Relaxed surfaces of CoAl2 (Fm-3m)

Miller indices refer to the conventional cell with roughly a = 5.5 Å. A slab's termination, or an adsorbate's site, needn't be the most stable one. Unless it was free, the lattice is the bulk crystal's, which may come from another functional.

A (111) slab (10 Al and 5 Co atoms), relaxed in r2SCAN:
15
Lattice="3.9694 0 0 -1.9847 3.4376 0 0 0 28.6046" pbc="T T F"
Al 1.985 1.146 7.232
Co 0 0 7.842
Al 0 2.292 8.648
Al 0 0 10.23
Co 0 2.292 11.064
Al 1.985 1.146 11.867
Al 0 2.292 13.49
Co 1.985 1.146 14.302
Al 0 0 15.115
Al 1.985 1.146 16.737
Co 0 0 17.54
Al 0 2.292 18.374
Al 0 0 19.957
Co 0 2.292 20.763
Al 1.985 1.146 21.373

A (110) slab (16 Al and 8 Co atoms), relaxed in r2SCAN:
24
Lattice="3.9694 0 0 0 5.6136 0 0 0 27.913" pbc="T T F"
Co 0 0 7.018
Al 1.985 1.336 7.114
Al 1.985 4.278 7.114
Co 1.985 2.807 8.947
Al 0 1.37 8.997
Al 0 4.244 8.997
Co 0 0 11.012
Al 1.985 1.411 10.961
Al 1.985 4.203 10.961
Al 0 1.411 12.966
Co 1.985 2.807 12.969
Al 0 4.202 12.966
Co 0 0 14.944
Al 1.985 1.395 14.947
Al 1.985 4.218 14.947
Co 1.985 2.807 16.901
Al 0 1.396 16.951
Al 0 4.217 16.951
Al 1.985 1.437 18.916
Al 1.985 4.177 18.916
Co 0 0 18.966
Al 0 1.471 20.799
Al 0 4.143 20.799
Co 1.985 2.807 20.895

A (311) slab (36 Al and 18 Co atoms), relaxed in r2SCAN:
54
Lattice="3.9694 0 0 0 13.1651 0 0 0 29.2531" pbc="T T F"
Co 0 0.757 7.327
Al 1.985 2.273 7.462
Al 0 11.389 7.7
Al 1.985 12.893 8.347
Al 0 5.654 8.435
Co 0 3.327 8.484
Co 1.985 10.397 8.611
Al 1.985 7.95 9.156
Al 0 1.224 9.531
Al 0 9.675 9.843
Al 1.985 3.125 9.975
Co 0 7.177 10.142
Co 1.985 0.653 10.647
Al 1.985 11.392 10.762
Al 0 4.732 10.851
Al 1.985 6.543 11.52
Al 0 13.065 11.837
Co 1.985 4.169 12.109
Co 0 10.706 12.092
Al 0 8.302 12.318
Al 1.985 1.834 12.676
Al 0 3.59 13.365
Al 1.985 10.207 13.36
Co 1.985 7.831 13.675
Co 0 1.151 13.856
Al 1.985 5.468 14.127
Al 0 11.896 14.297
Al 0 7.253 14.956
Al 1.985 0.516 15.126
Co 0 4.833 15.397
Co 1.985 11.319 15.578
Al 0 2.394 15.888
Al 1.985 8.942 15.893
Al 1.985 4.15 16.577
Al 0 10.847 16.935
Co 1.985 1.815 17.144
Co 0 8.443 17.162
Al 0 6.084 17.417
Al 1.985 12.607 17.733
Al 0 1.252 18.402
Al 1.985 7.757 18.492
Co 1.985 5.331 18.606
Co 0 11.972 19.111
Al 1.985 2.86 19.278
Al 0 9.474 19.41
Al 0 4.761 19.722
Al 1.985 11.199 20.097
Co 1.985 8.752 20.642
Al 0 0.331 20.818
Co 0 2.658 20.769
Al 1.985 6.257 20.906
Al 0 7.76 21.553
Al 1.985 3.711 21.791
Co 0 5.227 21.926

A (331) slab (20 Al and 10 Co atoms), relaxed in r2SCAN:
30
Lattice="3.9694 0 0 1.9847 8.6511 0 0 0 26.2546" pbc="T T F"
Al 1.985 1.322 7.172
Co 3.969 0.011 7.319
Al 3.969 7.356 7.727
Al 3.969 4.469 8.435
Co 1.985 3.158 8.662
Al 3.969 1.773 8.945
Al 1.985 7.784 9.564
Co 3.969 6.366 9.848
Al 1.985 5.028 10.249
Al 1.985 2.29 10.865
Co 3.969 0.934 11.229
Al 3.969 8.182 11.483
Al 3.969 5.481 12.141
Co 1.985 4.102 12.494
Al 3.969 2.765 12.82
Al 1.985 8.618 13.434
Co 3.969 7.281 13.76
Al 1.985 5.902 14.114
Al 1.985 3.201 14.772
Co 3.969 1.798 15.026
Al 1.985 0.442 15.389
Al 3.969 6.355 16.005
Co 1.985 5.017 16.407
Al 3.969 3.599 16.691
Al 3.969 0.959 17.309
Co 3.969 8.225 17.592
Al 1.985 6.914 17.819
Al 1.985 4.027 18.528
Co 3.969 2.721 18.935
Al 1.985 1.41 19.082
